Relaxed point defects in BiYThTe2 (R3m)

Each is one defect in a periodic cell, named by the atoms that it adds and removes. Nearby atoms may have rearranged, and its site needn't be the most stable one. Unless it was free, the lattice is the bulk crystal's, which may come from another functional.

One Te vacancy (Bi12Te23Th12Y12), relaxed in r2SCAN+D4:
59
Lattice="6.7528 -11.6962 0 2.2509 9.097 10.5208 2.2509 -22.0927 10.5208" pbc="T T T"
Bi 6.762 -11.691 0.079
Te 6.789 -14.273 3.504
Te 4.539 -10.376 3.504
Te 2.242 -6.503 3.522
Te 6.779 -3.884 6.844
Te 4.503 -0.054 6.84
Te 2.205 3.926 6.84
Te 6.729 -19.508 6.89
Te 4.504 -15.589 6.869
Te 2.257 -11.697 6.869
Te 6.746 -11.7 6.878
Te 4.491 -7.812 6.876
Te 2.232 -3.901 6.876
Th 4.487 2.59 8.502
Th 6.756 -24.673 8.61
Th 2.269 -16.901 8.61
Th 6.734 -16.906 8.608
Th 4.495 -13 8.618
Th 2.232 -9.108 8.608
Th 6.744 -9.094 8.615
Th 4.524 -5.185 8.562
Th 2.249 -1.308 8.615
Th 6.775 -1.307 8.608
Th 2.255 6.521 8.608
Th 4.501 -20.794 8.685
Bi 8.994 -25.997 10.55
Bi 6.753 -14.301 10.545
Bi 4.496 -10.394 10.545
Bi 2.328 -6.454 10.508
Bi 6.756 -6.491 10.534
Bi 4.509 -2.6 10.534
Bi 2.263 1.306 10.52
Bi 6.665 1.348 10.496
Bi 4.5 5.098 10.496
Bi 6.746 -22.087 10.604
Bi 4.504 -18.203 10.604
Y 8.775 -31.06 12.327
Y 4.499 -23.655 12.327
Y 6.975 -19.365 12.342
Y 6.744 -27.296 12.536
Y 9.011 -23.396 12.529
Y 4.502 -15.587 12.529
Y 9.021 -15.575 12.535
Y 6.755 -11.695 12.526
Y 4.528 -7.792 12.535
Y 8.99 -7.818 12.527
Y 6.752 -3.899 12.523
Y 4.477 -0.001 12.527
Te 9.007 -28.634 14.031
Te 6.716 -24.667 14.031
Te 8.972 -20.774 14.029
Te 6.753 -16.932 14.029
Te 4.505 -12.994 14.045
Te 4.512 -5.193 14.045
Te 8.998 -12.994 14.055
Te 6.752 -9.103 14.055
Te 9.043 -18.171 17.393
Te 6.758 -14.268 17.41
Te 4.528 -10.406 17.41
